Relaxed surfaces of AgScV2O7 (P21/c)

Miller indices refer to the conventional cell with roughly a = 8.1 Å, b = 10.3 Å, c = 8.8 Å, beta = 113.0°. A slab's termination, or an adsorbate's site, needn't be the most stable one. Unless it was free, the lattice is the bulk crystal's, which may come from another functional.

A (010) slab (4 Ag, 28 O, 4 Sc and 8 V atoms), relaxed in r2SCAN with the first 22 atoms held:
44
Lattice="7.9329 0 0 -3.4819 8.0287 0 0 0 26.2217" pbc="T T F"
O 4.316 1.452 11.024
O -2.384 5.682 11.065
V 6.051 1.585 11.318
O 6.768 0.085 11.535
O 1.558 1.948 11.509
Sc 3.519 6.04 11.584
O 3.421 4 11.799
V 3.143 2.367 12.025
O 1.66 5.975 12.591
O 6.227 2.492 12.75
Ag -1.188 4.806 12.884
Ag 0.553 0.792 13.338
O 4.486 6.506 13.472
O 3.401 1.96 13.631
V 1.402 6.382 14.197
O 1.68 8.014 14.423
Sc 5.26 2.025 14.637
O 5.027 4.1 14.686
O -0.183 5.962 14.713
V 4.31 5.6 14.904
O -0.643 1.667 15.156
O 2.575 5.466 15.198
Ag 3.795 5.44 7.272
O 1.664 5.641 7.255
O -2.323 5.382 8.274
V 1.464 5.192 8.836
O 1.486 3.457 8.904
O -2.111 7.908 9.306
O 0.006 5.916 9.555
V -1.728 6.236 9.55
Sc 0.836 1.775 9.67
O 2.751 5.845 9.73
O 6.875 2.291 10.012
O 5.134 6.306 16.21
O 4.492 1.831 16.491
Sc -0.905 5.789 16.552
O 1.747 1.902 16.667
V 0.013 2.222 16.672
O -0.37 3.893 16.915
O -0.255 7.471 17.317
V 3.205 1.177 17.386
O -0.582 1.368 17.947
Ag 5.536 1.426 18.949
O 3.405 1.626 18.967

A (010) slab with OH added as an adsorbate (4 Ag, 1 H, 29 O, 4 Sc and 8 V atoms, net moment 1 μB), relaxed in r2SCAN with the first 22 atoms held:
46
Lattice="7.9329 0 0 -3.4819 8.0287 0 0 0 26.2217" pbc="T T F"
Ag 3.795 5.44 6.022
O 1.664 5.641 6.005
O -2.323 5.382 7.024
V 1.464 5.192 7.586
O 1.486 3.457 7.654
O -2.111 7.908 8.056
O 0.006 5.916 8.305
V -1.728 6.236 8.3
Sc 0.836 1.775 8.42
O 2.751 5.845 8.48
O 6.875 2.291 8.762
O 4.316 1.452 9.774
O -2.384 5.682 9.815
V 6.051 1.585 10.068
O 6.768 0.085 10.285
O 1.558 1.948 10.259
Sc 3.519 6.04 10.334
O 3.421 4 10.549
V 3.143 2.367 10.775
O 1.66 5.975 11.341
O 6.227 2.492 11.5
Ag -1.188 4.806 11.634
O 4.509 6.429 12.232
Ag 0.366 0.792 12.328
O 3.382 2.015 12.39
V 1.414 6.398 12.938
O 5.228 0.005 13.085
Sc 5.238 2.044 13.403
O -0.19 5.984 13.417
V 4.328 5.645 13.726
O 5.216 4.17 13.801
O 2.581 5.497 13.981
O -0.724 1.813 14.124
O -2.84 6.594 14.868
O 4.159 1.726 15.114
Sc -1.024 5.668 15.325
O 0.127 3.995 15.538
V -0.046 2.328 15.628
O 1.508 1.539 16.022
O -0.248 7.317 16.134
V 3.172 0.984 16.251
O 6.777 2.016 16.836
O -2.051 4.946 17.036
H 5.264 5.618 17.347
Ag 5.015 3.109 17.372
O 3.794 1.514 17.742

A (010) slab (4 Ag, 28 O, 4 Sc and 8 V atoms), relaxed in r2SCAN with the first 22 atoms held:
44
Lattice="7.9329 0 0 -3.4819 8.0287 0 0 0 26.2217" pbc="T T F"
Ag 3.795 5.44 6.022
O 1.664 5.641 6.005
O -2.323 5.382 7.024
V 1.464 5.192 7.586
O 1.486 3.457 7.654
O -2.111 7.908 8.056
O 0.006 5.916 8.305
V -1.728 6.236 8.3
Sc 0.836 1.775 8.42
O 2.751 5.845 8.48
O 6.875 2.291 8.762
O 4.316 1.452 9.774
O -2.384 5.682 9.815
V 6.051 1.585 10.068
O 6.768 0.085 10.285
O 1.558 1.948 10.259
Sc 3.519 6.04 10.334
O 3.421 4 10.549
V 3.143 2.367 10.775
O 1.66 5.975 11.341
O 6.227 2.492 11.5
Ag -1.188 4.806 11.634
O 4.424 6.549 12.306
Ag 0.316 0.895 12.389
O 3.36 1.98 12.385
V 1.414 6.435 12.919
O 5.259 0.024 13.093
Sc 5.217 2.072 13.432
O -0.224 6.078 13.376
O 5.028 4.159 13.497
V 4.243 5.63 13.718
O 2.491 5.486 13.993
O -0.762 2.004 14.177
O 5.047 6.385 15.005
Sc -0.946 5.978 15.248
O 4.427 1.917 15.269
O 1.698 2.139 15.529
V -0.017 2.526 15.649
O -0.332 4.205 15.873
O -0.384 7.644 16.083
V 3.136 1.338 16.203
O -0.576 1.703 16.962
Ag 5.478 1.643 17.807
O 3.368 1.757 17.789

A (010) slab (4 Ag, 28 O, 4 Sc and 8 V atoms), relaxed in HSE06+D4 with the first 22 atoms held:
44
Lattice="7.9329 0 0 -3.4819 8.0287 0 0 0 26.2217" pbc="T T F"
Ag 3.795 5.44 6.022
O 1.664 5.641 6.005
O -2.323 5.382 7.024
V 1.464 5.192 7.586
O 1.486 3.457 7.654
O -2.111 7.908 8.056
O 0.006 5.916 8.305
V -1.728 6.236 8.3
Sc 0.836 1.775 8.42
O 2.751 5.845 8.48
O 6.875 2.291 8.762
O 4.316 1.452 9.774
O -2.384 5.682 9.815
V 6.051 1.585 10.068
O 6.768 0.085 10.285
O 1.558 1.948 10.259
Sc 3.519 6.04 10.334
O 3.421 4 10.549
V 3.143 2.367 10.775
O 1.66 5.975 11.341
O 6.227 2.492 11.5
Ag -1.188 4.806 11.634
O 4.414 6.521 12.304
Ag 0.371 0.892 12.396
O 3.355 1.968 12.361
V 1.414 6.459 12.895
O 5.266 0.031 13.057
Sc 5.216 2.07 13.409
O -0.214 6.133 13.36
O 4.942 4.135 13.473
V 4.219 5.613 13.702
O 2.474 5.523 13.979
O -0.781 2.054 14.167
O 5.046 6.344 14.971
O 4.398 1.899 15.229
Sc -0.942 6.033 15.219
O 1.68 2.184 15.473
V -0.021 2.589 15.606
O -0.319 4.26 15.811
O -0.449 7.701 16.075
V 3.102 1.383 16.159
O -0.583 1.804 16.915
O 3.34 1.831 17.716
Ag 5.47 1.78 17.809

A (010) slab with OH added as an adsorbate (4 Ag, 1 H, 29 O, 4 Sc and 8 V atoms, net moment 1 μB), relaxed in HSE06+D4 with the first 22 atoms held:
46
Lattice="7.9329 0 0 -3.4819 8.0287 0 0 0 26.2217" pbc="T T F"
Ag 3.795 5.44 6.022
O 1.664 5.641 6.005
O -2.323 5.382 7.024
V 1.464 5.192 7.586
O 1.486 3.457 7.654
O -2.111 7.908 8.056
O 0.006 5.916 8.305
V -1.728 6.236 8.3
Sc 0.836 1.775 8.42
O 2.751 5.845 8.48
O 6.875 2.291 8.762
O 4.316 1.452 9.774
O -2.384 5.682 9.815
V 6.051 1.585 10.068
O 6.768 0.085 10.285
O 1.558 1.948 10.259
Sc 3.519 6.04 10.334
O 3.421 4 10.549
V 3.143 2.367 10.775
O 1.66 5.975 11.341
O 6.227 2.492 11.5
Ag -1.188 4.806 11.634
O 4.499 6.425 12.226
Ag 0.431 0.801 12.347
O 3.373 1.997 12.364
V 1.425 6.421 12.92
O 5.24 0.011 13.053
Sc 5.237 2.041 13.37
O -0.159 6.041 13.432
O 5.105 4.132 13.699
V 4.323 5.632 13.696
O 2.586 5.541 13.969
O -0.738 1.861 14.124
O -2.798 6.533 14.836
O 4.134 1.757 15.07
Sc -0.959 5.784 15.351
O 0.112 4.05 15.478
V -0.056 2.401 15.593
O 1.501 1.628 15.967
V 3.16 1.095 16.228
O -0.251 7.436 16.179
O 6.782 2.106 16.804
O -1.949 5.023 17.072
Ag 5.065 3.22 17.361
H 5.432 5.707 17.462
O 3.778 1.689 17.684
